Relaxed structures from a DFT study of the reaction Ge (adatom) + Ga (top layer) → Ge (top layer) + Ga (adatom) (incorporation of an adatom) on clean GaN(10-10)

They can include metastable forms and reference structures, such as a clean host or a free molecule. Learned potentials proposed many of the starting structures, and made any amorphous part.

A slab (Ga48GeH16N48), relaxed in r2SCAN+rVV10 with the first 48 atoms held:
113
Lattice="12.7076 0 0 0 10.3482 0 0 0 22.5" pbc="T T F"
H 0 4.658 6
H 3.177 4.658 6
H 6.354 4.658 6
H 9.531 4.658 6
H 0 9.832 6
H 3.177 9.832 6
H 6.354 9.832 6
H 9.531 9.832 6
H 0 2.281 6.529
H 3.177 2.281 6.529
H 6.354 2.281 6.529
H 9.531 2.281 6.529
H 0 7.455 6.529
H 3.177 7.455 6.529
H 6.354 7.455 6.529
H 9.531 7.455 6.529
Ga 0 0 7.483
Ga 3.177 0 7.483
Ga 6.354 0 7.483
Ga 9.531 0 7.483
N 0 1.949 7.483
N 3.177 1.949 7.483
N 6.354 1.949 7.483
N 9.531 1.949 7.483
Ga 0 5.174 7.483
Ga 3.177 5.174 7.483
Ga 6.354 5.174 7.483
Ga 9.531 5.174 7.483
N 0 7.123 7.483
N 3.177 7.123 7.483
N 6.354 7.123 7.483
N 9.531 7.123 7.483
Ga 1.589 2.587 8.4
Ga 4.765 2.587 8.4
Ga 7.942 2.587 8.4
Ga 11.119 2.587 8.4
N 1.589 4.536 8.4
N 4.765 4.536 8.4
N 7.942 4.536 8.4
N 11.119 4.536 8.4
Ga 1.589 7.761 8.4
Ga 4.765 7.761 8.4
Ga 7.942 7.761 8.4
Ga 11.119 7.761 8.4
N 1.589 9.71 8.4
N 4.765 9.71 8.4
N 7.942 9.71 8.4
N 11.119 9.71 8.4
N 1.598 1.932 10.225
N 4.765 1.923 10.213
N 7.934 1.931 10.224
N 11.119 1.926 10.224
Ga 1.584 5.129 10.241
Ga 4.765 5.138 10.231
Ga 7.946 5.13 10.241
N 1.588 7.094 10.22
N 4.765 7.1 10.22
N 7.943 7.094 10.22
N 11.119 7.096 10.223
Ga 1.587 10.317 10.243
Ga 4.765 10.312 10.242
Ga 7.944 10.317 10.243
Ga 11.119 10.308 10.246
Ga 11.119 5.13 10.253
Ga 0.006 2.584 11.109
Ga 3.205 2.573 11.143
Ga 6.327 2.573 11.142
Ga 9.525 2.584 11.109
N 6.346 4.518 11.15
Ga 0 7.76 11.108
Ga 3.174 7.772 11.098
Ga 6.357 7.772 11.097
Ga 9.531 7.76 11.109
N 0.004 4.522 11.176
N 3.185 4.518 11.152
N 9.526 4.521 11.177
N 0.001 9.696 11.164
N 3.175 9.7 11.156
N 6.356 9.7 11.155
N 9.53 9.696 11.164
N 0.003 1.909 13.004
N 3.198 1.911 12.995
N 6.333 1.91 12.991
N 9.528 1.909 13.003
Ga 3.157 5.138 13.011
Ga 6.375 5.139 13.007
N 0.002 7.073 13.003
N 3.172 7.082 12.986
N 6.359 7.082 12.986
N 9.529 7.073 13.003
Ga 0.006 5.126 13.105
Ga 9.524 5.126 13.107
Ga 0 10.308 13.088
Ga 3.17 10.318 13.078
Ga 6.361 10.318 13.077
Ga 9.531 10.309 13.088
Ga 1.612 2.707 13.632
Ga 7.918 2.705 13.63
Ga 11.119 2.723 13.639
Ga 1.587 7.905 13.634
Ga 4.766 7.905 13.615
Ga 7.943 7.906 13.634
Ga 11.119 7.897 13.636
N 4.767 4.528 13.822
N 1.616 4.507 13.904
N 7.913 4.507 13.905
N 11.119 4.514 13.906
N 1.588 9.692 13.892
N 4.766 9.691 13.867
N 7.942 9.693 13.892
N 11.119 9.688 13.889
Ga 4.766 2.463 14.049
Ge 4.8 4.249 15.707

A slab (Ga48GeH16N48), relaxed in r2SCAN+rVV10 with the first 48 atoms held:
113
Lattice="12.7076 0 0 0 10.3482 0 0 0 22.5" pbc="T T F"
H 0 4.658 6
H 3.177 4.658 6
H 6.354 4.658 6
H 9.531 4.658 6
H 0 9.832 6
H 3.177 9.832 6
H 6.354 9.832 6
H 9.531 9.832 6
H 0 2.281 6.529
H 3.177 2.281 6.529
H 6.354 2.281 6.529
H 9.531 2.281 6.529
H 0 7.455 6.529
H 3.177 7.455 6.529
H 6.354 7.455 6.529
H 9.531 7.455 6.529
Ga 0 0 7.483
Ga 3.177 0 7.483
Ga 6.354 0 7.483
Ga 9.531 0 7.483
N 0 1.949 7.483
N 3.177 1.949 7.483
N 6.354 1.949 7.483
N 9.531 1.949 7.483
Ga 0 5.174 7.483
Ga 3.177 5.174 7.483
Ga 6.354 5.174 7.483
Ga 9.531 5.174 7.483
N 0 7.123 7.483
N 3.177 7.123 7.483
N 6.354 7.123 7.483
N 9.531 7.123 7.483
Ga 1.589 2.587 8.4
Ga 4.765 2.587 8.4
Ga 7.942 2.587 8.4
Ga 11.119 2.587 8.4
N 1.589 4.536 8.4
N 4.765 4.536 8.4
N 7.942 4.536 8.4
N 11.119 4.536 8.4
Ga 1.589 7.761 8.4
Ga 4.765 7.761 8.4
Ga 7.942 7.761 8.4
Ga 11.119 7.761 8.4
N 1.589 9.71 8.4
N 4.765 9.71 8.4
N 7.942 9.71 8.4
N 11.119 9.71 8.4
N 1.598 1.928 10.219
N 4.765 1.926 10.214
N 7.932 1.928 10.219
N 11.119 1.923 10.221
Ga 1.591 5.126 10.249
Ga 4.765 5.126 10.245
Ga 7.939 5.126 10.249
Ga 11.119 5.129 10.246
N 1.587 7.097 10.223
N 4.765 7.095 10.217
N 7.943 7.097 10.223
N 11.119 7.099 10.223
Ga 1.585 10.319 10.239
Ga 4.765 10.323 10.228
Ga 7.946 10.319 10.239
Ga 11.119 10.31 10.251
Ga 0.006 2.582 11.107
Ga 3.201 2.601 11.141
Ga 6.33 2.601 11.141
Ga 9.525 2.582 11.107
Ga 3.179 7.736 11.104
Ga 6.352 7.736 11.104
Ga 0.001 7.762 11.107
Ga 9.53 7.762 11.107
N 0 4.52 11.161
N 3.179 4.536 11.164
N 6.351 4.536 11.164
N 9.531 4.52 11.161
N 0.006 9.699 11.173
N 3.19 9.677 11.155
N 6.341 9.677 11.155
N 9.525 9.699 11.173
Ga 3.117 0.012 12.988
Ga 6.414 0.012 12.988
N 3.171 1.918 12.967
N 6.36 1.918 12.967
N 9.537 1.905 13.002
N 12.702 1.905 13.002
N 0.004 7.081 12.998
N 3.192 7.077 13.013
N 6.339 7.077 13.013
N 9.527 7.081 12.998
Ga 0.007 5.129 13.084
Ga 3.222 5.074 13.112
Ga 6.308 5.074 13.111
Ga 9.524 5.129 13.084
Ga -0.001 10.311 13.102
Ga 9.532 10.311 13.102
Ga 1.6 2.725 13.62
Ga 7.931 2.725 13.62
Ga 11.119 2.734 13.636
Ga 1.592 7.89 13.637
Ga 7.939 7.89 13.637
Ga 11.119 7.892 13.637
Ga 4.765 7.869 13.657
N 4.765 4.43 13.921
N 1.591 4.517 13.885
N 7.94 4.517 13.885
N 11.119 4.526 13.887
N 1.611 9.688 13.903
N 4.765 9.732 13.939
N 7.92 9.688 13.903
N 11.119 9.682 13.903
Ga 4.765 2.543 14.098
Ge 4.766 0.383 15.616

A slab (Ga48GeH16N48), relaxed in r2SCAN+rVV10 with the first 48 atoms held:
113
Lattice="12.7076 0 0 0 10.3482 0 0 0 22.5" pbc="T T F"
H 0 4.658 6
H 3.177 4.658 6
H 6.354 4.658 6
H 9.531 4.658 6
H 0 9.832 6
H 3.177 9.832 6
H 6.354 9.832 6
H 9.531 9.832 6
H 0 2.281 6.529
H 3.177 2.281 6.529
H 6.354 2.281 6.529
H 9.531 2.281 6.529
H 0 7.455 6.529
H 3.177 7.455 6.529
H 6.354 7.455 6.529
H 9.531 7.455 6.529
Ga 0 0 7.483
Ga 3.177 0 7.483
Ga 6.354 0 7.483
Ga 9.531 0 7.483
N 0 1.949 7.483
N 3.177 1.949 7.483
N 6.354 1.949 7.483
N 9.531 1.949 7.483
Ga 0 5.174 7.483
Ga 3.177 5.174 7.483
Ga 6.354 5.174 7.483
Ga 9.531 5.174 7.483
N 0 7.123 7.483
N 3.177 7.123 7.483
N 6.354 7.123 7.483
N 9.531 7.123 7.483
Ga 1.589 2.587 8.4
Ga 4.765 2.587 8.4
Ga 7.942 2.587 8.4
Ga 11.119 2.587 8.4
N 1.589 4.536 8.4
N 4.765 4.536 8.4
N 7.942 4.536 8.4
N 11.119 4.536 8.4
Ga 1.589 7.761 8.4
Ga 4.765 7.761 8.4
Ga 7.942 7.761 8.4
Ga 11.119 7.761 8.4
N 1.589 9.71 8.4
N 4.765 9.71 8.4
N 7.942 9.71 8.4
N 11.119 9.71 8.4
N 1.6 1.932 10.227
N 4.763 1.923 10.212
N 7.935 1.931 10.222
N 11.119 1.926 10.225
Ga 1.586 5.128 10.244
Ga 4.763 5.137 10.231
Ga 7.948 5.13 10.239
N 1.588 7.094 10.22
N 4.765 7.099 10.22
N 7.944 7.094 10.219
N 11.119 7.095 10.223
Ga 1.588 10.317 10.244
Ga 4.764 10.311 10.243
Ga 7.944 10.316 10.243
Ga 11.119 10.307 10.247
Ga 11.118 5.13 10.253
Ga 0.007 2.583 11.11
Ga 3.205 2.573 11.149
Ga 6.327 2.57 11.137
Ga 9.525 2.584 11.109
N 6.348 4.516 11.143
Ga 0 7.76 11.108
Ga 3.174 7.77 11.1
Ga 6.356 7.772 11.095
Ga 9.53 7.759 11.11
N 0.003 4.521 11.174
N 3.185 4.518 11.157
N 9.525 4.521 11.178
N 0.001 9.696 11.163
N 3.175 9.699 11.157
N 6.356 9.698 11.153
N 9.53 9.695 11.164
N 0.004 1.907 13.004
N 3.201 1.91 13.005
N 6.334 1.906 12.981
N 9.527 1.909 13.004
Ga 3.157 5.133 13.022
Ga 6.378 5.142 12.993
N 0 7.072 13.001
N 3.172 7.077 12.988
N 6.362 7.082 12.982
N 9.527 7.071 13.005
Ga 0.004 5.125 13.1
Ga 9.521 5.123 13.11
Ga 0 10.307 13.088
Ga 3.172 10.315 13.081
Ga 6.36 10.315 13.074
Ga 9.531 10.308 13.087
Ga 1.611 2.707 13.636
Ga 7.915 2.701 13.627
Ga 11.12 2.721 13.639
Ga 1.587 7.901 13.634
Ga 4.766 7.899 13.616
Ga 7.943 7.905 13.636
Ga 11.118 7.895 13.637
N 4.775 4.527 13.821
N 1.61 4.507 13.901
N 7.907 4.503 13.907
N 11.118 4.512 13.905
N 1.588 9.689 13.891
N 4.767 9.684 13.865
N 7.942 9.693 13.891
N 11.119 9.686 13.888
Ga 4.773 2.464 14.049
Ge 4.987 4.25 15.698

A slab (Ga48GeH16N48), relaxed in r2SCAN+rVV10 with the first 48 atoms held:
113
Lattice="12.7076 0 0 0 10.3482 0 0 0 22.5" pbc="T T F"
H 0 4.658 6
H 3.177 4.658 6
H 6.354 4.658 6
H 9.531 4.658 6
H 0 9.832 6
H 3.177 9.832 6
H 6.354 9.832 6
H 9.531 9.832 6
H 0 2.281 6.529
H 3.177 2.281 6.529
H 6.354 2.281 6.529
H 9.531 2.281 6.529
H 0 7.455 6.529
H 3.177 7.455 6.529
H 6.354 7.455 6.529
H 9.531 7.455 6.529
Ga 0 0 7.483
Ga 3.177 0 7.483
Ga 6.354 0 7.483
Ga 9.531 0 7.483
N 0 1.949 7.483
N 3.177 1.949 7.483
N 6.354 1.949 7.483
N 9.531 1.949 7.483
Ga 0 5.174 7.483
Ga 3.177 5.174 7.483
Ga 6.354 5.174 7.483
Ga 9.531 5.174 7.483
N 0 7.123 7.483
N 3.177 7.123 7.483
N 6.354 7.123 7.483
N 9.531 7.123 7.483
Ga 1.589 2.587 8.4
Ga 4.765 2.587 8.4
Ga 7.942 2.587 8.4
Ga 11.119 2.587 8.4
N 1.589 4.536 8.4
N 4.765 4.536 8.4
N 7.942 4.536 8.4
N 11.119 4.536 8.4
Ga 1.589 7.761 8.4
Ga 4.765 7.761 8.4
Ga 7.942 7.761 8.4
Ga 11.119 7.761 8.4
N 1.589 9.71 8.4
N 4.765 9.71 8.4
N 7.942 9.71 8.4
N 11.119 9.71 8.4
N 1.602 1.928 10.224
N 4.766 1.923 10.214
N 7.929 1.928 10.224
N 11.119 1.923 10.222
Ga 1.587 5.127 10.244
Ga 4.765 5.13 10.241
Ga 7.943 5.128 10.244
Ga 11.119 5.129 10.247
N 1.587 7.097 10.221
N 4.765 7.098 10.218
N 7.944 7.097 10.221
N 11.119 7.098 10.222
Ga 1.588 10.317 10.243
Ga 4.766 10.318 10.234
Ga 7.942 10.317 10.244
Ga 11.119 10.308 10.249
Ga 0.007 2.582 11.106
Ga 3.207 2.596 11.143
Ga 6.324 2.595 11.143
Ga 9.523 2.582 11.107
N 6.354 4.53 11.15
Ga 3.177 7.746 11.102
Ga 6.354 7.747 11.102
Ga 0 7.761 11.107
Ga 9.531 7.761 11.107
N 0 4.52 11.161
N 3.176 4.531 11.15
N 9.531 4.52 11.161
N 0.004 9.697 11.169
N 3.187 9.686 11.163
N 6.343 9.686 11.165
N 9.526 9.696 11.168
N 0.001 1.9 13
N 3.21 1.928 12.993
N 6.32 1.928 12.994
N 9.529 1.9 13.001
N 0.004 7.076 12.999
N 3.188 7.062 13.004
N 6.343 7.061 13.004
N 9.527 7.076 12.998
Ga 3.151 10.345 13.028
Ga 6.379 10.345 13.033
Ga 0.006 5.125 13.085
Ga 3.202 5.079 13.074
Ga 6.329 5.079 13.074
Ga 9.525 5.125 13.085
Ga 0.002 10.304 13.096
Ga 9.529 10.305 13.096
Ga 1.604 2.716 13.625
Ga 7.927 2.716 13.625
Ga 11.119 2.724 13.635
Ga 1.595 7.889 13.633
Ga 4.765 7.875 13.623
Ga 7.936 7.888 13.633
Ga 11.119 7.891 13.637
N 4.765 4.396 13.83
N 1.595 4.508 13.881
N 7.936 4.509 13.88
N 11.119 4.516 13.886
N 1.608 9.685 13.893
N 4.765 9.702 13.933
N 7.924 9.684 13.893
N 11.119 9.681 13.896
Ge 4.764 2.573 14.164
Ga 4.73 0.219 15.844

A slab (Ga48GeH16N48), relaxed in r2SCAN+rVV10 with the first 48 atoms held:
113
Lattice="12.7076 0 0 0 10.3482 0 0 0 22.5" pbc="T T F"
H 0 4.658 6
H 3.177 4.658 6
H 6.354 4.658 6
H 9.531 4.658 6
H 0 9.832 6
H 3.177 9.832 6
H 6.354 9.832 6
H 9.531 9.832 6
H 0 2.281 6.529
H 3.177 2.281 6.529
H 6.354 2.281 6.529
H 9.531 2.281 6.529
H 0 7.455 6.529
H 3.177 7.455 6.529
H 6.354 7.455 6.529
H 9.531 7.455 6.529
Ga 0 0 7.483
Ga 3.177 0 7.483
Ga 6.354 0 7.483
Ga 9.531 0 7.483
N 0 1.949 7.483
N 3.177 1.949 7.483
N 6.354 1.949 7.483
N 9.531 1.949 7.483
Ga 0 5.174 7.483
Ga 3.177 5.174 7.483
Ga 6.354 5.174 7.483
Ga 9.531 5.174 7.483
N 0 7.123 7.483
N 3.177 7.123 7.483
N 6.354 7.123 7.483
N 9.531 7.123 7.483
Ga 1.589 2.587 8.4
Ga 4.765 2.587 8.4
Ga 7.942 2.587 8.4
Ga 11.119 2.587 8.4
N 1.589 4.536 8.4
N 4.765 4.536 8.4
N 7.942 4.536 8.4
N 11.119 4.536 8.4
Ga 1.589 7.761 8.4
Ga 4.765 7.761 8.4
Ga 7.942 7.761 8.4
Ga 11.119 7.761 8.4
N 1.589 9.71 8.4
N 4.765 9.71 8.4
N 7.942 9.71 8.4
N 11.119 9.71 8.4
N 1.602 1.928 10.224
N 4.765 1.923 10.214
N 7.929 1.928 10.225
N 11.119 1.923 10.222
Ga 1.588 5.128 10.244
Ga 4.765 5.13 10.241
Ga 7.943 5.127 10.244
Ga 11.119 5.129 10.247
N 1.587 7.097 10.221
N 4.765 7.098 10.218
N 7.944 7.097 10.221
N 11.119 7.098 10.222
Ga 1.588 10.317 10.244
Ga 4.765 10.318 10.234
Ga 7.943 10.317 10.243
Ga 11.119 10.308 10.249
Ga 0.007 2.582 11.107
Ga 3.206 2.595 11.143
Ga 6.324 2.596 11.143
Ga 9.524 2.582 11.106
N 3.176 4.53 11.15
N 6.354 4.531 11.15
Ga 3.177 7.747 11.102
Ga 6.354 7.746 11.102
Ga 0 7.761 11.107
Ga 9.531 7.761 11.107
N 0 4.519 11.161
N 9.531 4.52 11.162
N 0.004 9.696 11.169
N 3.188 9.687 11.165
N 6.343 9.686 11.163
N 9.526 9.696 11.169
N 0.001 1.9 13
N 3.211 1.929 12.994
N 6.32 1.929 12.993
N 9.53 1.9 13.001
N 0.004 7.076 12.998
N 3.188 7.061 13.003
N 6.344 7.062 13.004
N 9.527 7.076 12.998
Ga 3.152 10.346 13.033
Ga 6.379 10.346 13.029
Ga 0.005 5.125 13.085
Ga 3.201 5.079 13.074
Ga 6.329 5.079 13.074
Ga 9.525 5.125 13.085
Ga 0.002 10.305 13.096
Ga 9.529 10.304 13.096
Ga 1.604 2.715 13.625
Ga 7.927 2.715 13.625
Ga 11.119 2.724 13.635
Ga 1.595 7.888 13.633
Ga 4.765 7.874 13.622
Ga 7.936 7.889 13.633
Ga 11.119 7.891 13.637
N 4.765 4.397 13.829
N 1.594 4.508 13.88
N 7.936 4.508 13.881
N 11.119 4.516 13.886
N 1.608 9.684 13.893
N 4.766 9.701 13.934
N 7.922 9.685 13.894
N 11.119 9.681 13.895
Ge 4.766 2.574 14.168
Ga 4.796 0.21 15.844

A slab (Ga48GeH16N48), relaxed in r2SCAN+rVV10 with the first 48 atoms held:
113
Lattice="12.7076 0 0 0 10.3482 0 0 0 22.5" pbc="T T F"
H 0 4.658 6
H 3.177 4.658 6
H 6.354 4.658 6
H 9.531 4.658 6
H 0 9.832 6
H 3.177 9.832 6
H 6.354 9.832 6
H 9.531 9.832 6
H 0 2.281 6.529
H 3.177 2.281 6.529
H 6.354 2.281 6.529
H 9.531 2.281 6.529
H 0 7.455 6.529
H 3.177 7.455 6.529
H 6.354 7.455 6.529
H 9.531 7.455 6.529
Ga 0 0 7.483
Ga 3.177 0 7.483
Ga 6.354 0 7.483
Ga 9.531 0 7.483
N 0 1.949 7.483
N 3.177 1.949 7.483
N 6.354 1.949 7.483
N 9.531 1.949 7.483
Ga 0 5.174 7.483
Ga 3.177 5.174 7.483
Ga 6.354 5.174 7.483
Ga 9.531 5.174 7.483
N 0 7.123 7.483
N 3.177 7.123 7.483
N 6.354 7.123 7.483
N 9.531 7.123 7.483
Ga 1.589 2.587 8.4
Ga 4.765 2.587 8.4
Ga 7.942 2.587 8.4
Ga 11.119 2.587 8.4
N 1.589 4.536 8.4
N 4.765 4.536 8.4
N 7.942 4.536 8.4
N 11.119 4.536 8.4
Ga 1.589 7.761 8.4
Ga 4.765 7.761 8.4
Ga 7.942 7.761 8.4
Ga 11.119 7.761 8.4
N 1.589 9.71 8.4
N 4.765 9.71 8.4
N 7.942 9.71 8.4
N 11.119 9.71 8.4
N 1.601 1.93 10.228
N 4.765 1.919 10.21
N 7.929 1.93 10.228
N 11.119 1.925 10.224
Ga 1.585 5.13 10.241
Ga 4.766 5.14 10.23
Ga 7.946 5.13 10.241
N 1.589 7.095 10.221
N 4.766 7.101 10.221
N 7.942 7.095 10.221
N 11.119 7.095 10.222
Ga 1.589 10.315 10.244
Ga 4.765 10.309 10.244
Ga 7.942 10.315 10.244
Ga 11.119 10.307 10.246
Ga 11.119 5.13 10.251
Ga 0.008 2.584 11.108
Ga 3.211 2.576 11.141
Ga 6.32 2.576 11.141
Ga 9.523 2.584 11.108
N 3.184 4.516 11.142
N 6.347 4.517 11.143
Ga 0 7.759 11.109
Ga 3.175 7.769 11.103
Ga 6.356 7.768 11.104
Ga 9.53 7.759 11.109
N 0.003 4.521 11.171
N 9.527 4.521 11.171
N 0.001 9.695 11.161
N 3.176 9.701 11.162
N 6.355 9.701 11.162
N 9.53 9.695 11.161
N 0.009 1.903 13.002
N 3.236 1.934 13.01
N 6.295 1.935 13.009
N 9.523 1.903 13.001
Ga 3.169 5.105 13.011
Ga 6.36 5.104 13.013
N 0.004 7.073 13.003
N 3.179 7.057 12.992
N 6.353 7.056 12.993
N 9.527 7.072 13.003
Ga 0.005 5.124 13.099
Ga 9.523 5.124 13.1
Ga 0.002 10.303 13.085
Ga 3.18 10.325 13.085
Ga 6.35 10.326 13.084
Ga 9.529 10.303 13.084
Ga 1.615 2.706 13.632
Ga 7.917 2.705 13.631
Ga 11.119 2.717 13.637
Ga 1.597 7.895 13.633
Ga 4.766 7.894 13.612
Ga 7.935 7.897 13.633
Ga 11.119 7.894 13.637
N 4.763 4.453 13.839
N 1.611 4.505 13.893
N 7.918 4.503 13.896
N 11.119 4.509 13.897
N 1.595 9.686 13.881
N 4.766 9.675 13.863
N 7.936 9.688 13.881
N 11.119 9.686 13.885
Ge 4.764 2.484 14.184
Ga 4.759 4.724 15.832
